Relaxed structures: I4/mcm Hf2Ge(211) on Fm-3m Au(100)

2 cells of Hf2Ge(211) on 10 of Au(100), with [01-1] along [010]; the film is strained by −1.1% and −3.5% in the plane and +1.3% along its normal. The learned potential PET-MAD placed the film on the substrate, for up to three pairs of terminations. DFT then relaxed up to 6 Å on each side of the interface, with the rest of the substrate held and the rest of the film rigid, and the same atoms of each slab alone.

The interface (60 Au, 20 Ge and 40 Hf atoms), relaxed in r2SCAN+rVV10:
120
Lattice="-5.8147 5.8147 0 -8.722 -5.8147 0 0 0 38.4" pbc="T T F"
Au -7.266 -4.367 7.214
Au -10.173 -1.46 7.214
Au -7.266 -1.46 7.214
Au -4.358 -1.46 7.214
Au -10.173 1.448 7.214
Au -7.266 1.448 7.214
Au -4.358 1.448 7.214
Au -1.451 1.448 7.214
Au -7.266 4.355 7.214
Au -4.358 4.355 7.214
Au -8.721 -2.915 9.251
Au -5.814 -2.915 9.251
Au -11.628 -0.007 9.251
Au -8.721 -0.007 9.251
Au -5.814 -0.007 9.251
Au -2.906 -0.007 9.251
Au -8.721 2.9 9.251
Au -5.814 2.9 9.251
Au -2.906 2.9 9.251
Au -5.814 5.807 9.251
Au -10.169 -4.358 11.319
Au -7.262 -4.358 11.319
Au -13.076 -1.451 11.319
Au -10.169 -1.451 11.319
Au -7.262 -1.451 11.319
Au -4.354 -1.451 11.319
Au -10.169 1.457 11.319
Au -7.262 1.457 11.319
Au -4.354 1.457 11.319
Au -7.262 4.364 11.319
Au -11.608 -2.886 13.349
Au -5.771 2.845 13.333
Au -8.727 2.923 13.305
Au -8.72 -5.76 13.35
Au -8.719 -2.871 13.393
Au -5.856 -2.89 13.364
Au -11.608 -0.019 13.376
Au -8.734 -0.041 13.403
Au -5.816 -0.021 13.44
Au -2.945 0.059 13.414
Au -7.195 4.373 15.24
Au -10.195 1.502 15.312
Au -4.339 4.283 15.323
Au -10.217 -4.171 15.37
Au -4.378 -1.471 15.415
Au -7.262 1.443 15.367
Au -7.301 -4.458 15.468
Au -7.402 -1.475 15.508
Au -4.406 1.427 15.682
Au -10.23 -1.318 15.852
Au -5.932 -2.925 17.439
Au -8.354 3.066 17.366
Au -8.697 -3.121 17.645
Au -1.513 0.05 17.565
Au -12.318 -0.313 17.713
Au -5.638 3.421 17.715
Au -7.069 0.113 17.822
Au -2.907 2.694 17.789
Au -4.25 -0.289 17.935
Au -9.745 0.645 17.889
Ge -14.249 0.09 19.371
Ge -9.912 2.975 19.37
Hf -9.946 -1.461 19.582
Hf -5.533 1.521 19.666
Hf -6.541 -1.586 19.88
Hf -11.758 1.161 20.045
Hf -2.172 1.308 19.974
Hf -7.406 4.058 20.001
Hf -8.325 1.004 20.401
Hf -3.982 3.916 20.364
Ge -8.385 -3.505 20.606
Ge -4.042 -0.601 20.662
Ge -8.414 -1.27 21.926
Ge -4.048 1.645 21.971
Hf -14.318 0.061 22.173
Hf -9.961 2.962 22.176
Hf -10.869 -0.107 22.48
Hf -6.511 2.804 22.479
Hf -5.955 -0.22 22.643
Hf -10.297 -3.127 22.651
Hf -6.851 -3.288 22.98
Hf -2.478 -0.383 22.985
Ge -8.402 0.94 23.23
Ge -4.038 3.853 23.226
Ge -12.767 0.248 24.524
Ge -8.406 3.155 24.524
Hf -8.502 -1.339 24.766
Hf -4.141 1.569 24.766
Hf -9.407 -4.395 25.086
Hf -5.046 -1.488 25.086
Hf -10.297 1.287 25.262
Hf -5.936 4.195 25.262
Hf -11.207 -1.766 25.585
Hf -6.846 1.141 25.585
Ge -6.938 -3.352 25.825
Ge -2.577 -0.445 25.825
Ge -6.957 -1.143 27.109
Ge -2.596 1.764 27.109
Hf -12.857 0.185 27.394
Hf -8.496 3.092 27.394
Hf -9.421 0.027 27.707
Hf -5.06 2.935 27.707
Hf -8.847 -3.018 27.85
Hf -4.486 -0.11 27.85
Hf -5.375 -3.173 28.186
Hf -1.014 -0.266 28.186
Ge -11.306 -1.836 28.401
Ge -6.945 1.072 28.401
Hf -7.024 -1.257 29.931
Ge -11.32 0.403 29.862
Hf -2.662 1.65 29.931
Ge -6.959 3.31 29.862
Hf -7.95 -4.265 30.26
Hf -3.589 -1.358 30.26
Hf -8.838 1.346 30.403
Hf -4.477 4.253 30.403
Hf -9.762 -1.737 30.665
Hf -5.401 1.17 30.665
Ge -5.434 -3.142 31.187
Ge -1.073 -0.235 31.187

The strained slab of I4/mcm Hf2Ge(211) alone (20 Ge and 40 Hf atoms), relaxed in r2SCAN+rVV10:
60
Lattice="-5.8147 5.8147 0 -8.722 -5.8147 0 0 0 25.6" pbc="T T F"
Ge -14.298 -0.017 6.783
Ge -9.937 2.891 6.784
Hf -9.965 -1.337 7.319
Hf -5.604 1.571 7.319
Hf -6.538 -1.562 7.554
Hf -2.177 1.346 7.554
Hf -11.788 1.151 7.701
Hf -7.427 4.059 7.701
Ge -8.409 -3.509 8.114
Ge -4.048 -0.601 8.114
Hf -8.352 1.045 8.053
Hf -3.991 3.953 8.053
Ge -8.411 -1.272 9.57
Ge -4.05 1.636 9.571
Hf -14.337 0.075 9.771
Hf -9.976 2.982 9.771
Hf -10.877 -0.099 10.129
Hf -6.516 2.808 10.129
Hf -10.302 -3.12 10.256
Hf -5.941 -0.212 10.256
Hf -6.859 -3.288 10.575
Hf -2.498 -0.381 10.575
Ge -8.409 0.946 10.863
Ge -4.048 3.854 10.863
Ge -12.783 0.255 12.148
Ge -8.422 3.162 12.148
Hf -8.518 -1.331 12.39
Hf -4.157 1.576 12.39
Hf -9.423 -4.388 12.71
Hf -5.062 -1.481 12.71
Hf -10.313 1.294 12.886
Hf -5.952 4.202 12.886
Hf -11.223 -1.759 13.208
Hf -6.861 1.148 13.208
Ge -6.954 -3.345 13.448
Ge -2.593 -0.438 13.448
Ge -6.973 -1.136 14.732
Ge -2.612 1.771 14.732
Hf -12.873 0.192 15.017
Hf -8.512 3.099 15.017
Hf -9.437 0.035 15.331
Hf -5.076 2.942 15.331
Hf -8.863 -3.011 15.473
Hf -4.502 -0.103 15.473
Hf -5.391 -3.166 15.809
Hf -1.03 -0.259 15.809
Ge -11.322 -1.829 16.024
Ge -6.961 1.079 16.024
Ge -11.336 0.41 17.486
Ge -6.975 3.317 17.486
Hf -7.039 -1.25 17.554
Hf -2.678 1.657 17.554
Hf -7.966 -4.258 17.883
Hf -3.605 -1.351 17.883
Hf -8.854 1.353 18.027
Hf -4.493 4.26 18.027
Hf -9.778 -1.73 18.288
Hf -5.417 1.177 18.288
Ge -5.45 -3.135 18.811
Ge -1.089 -0.228 18.811
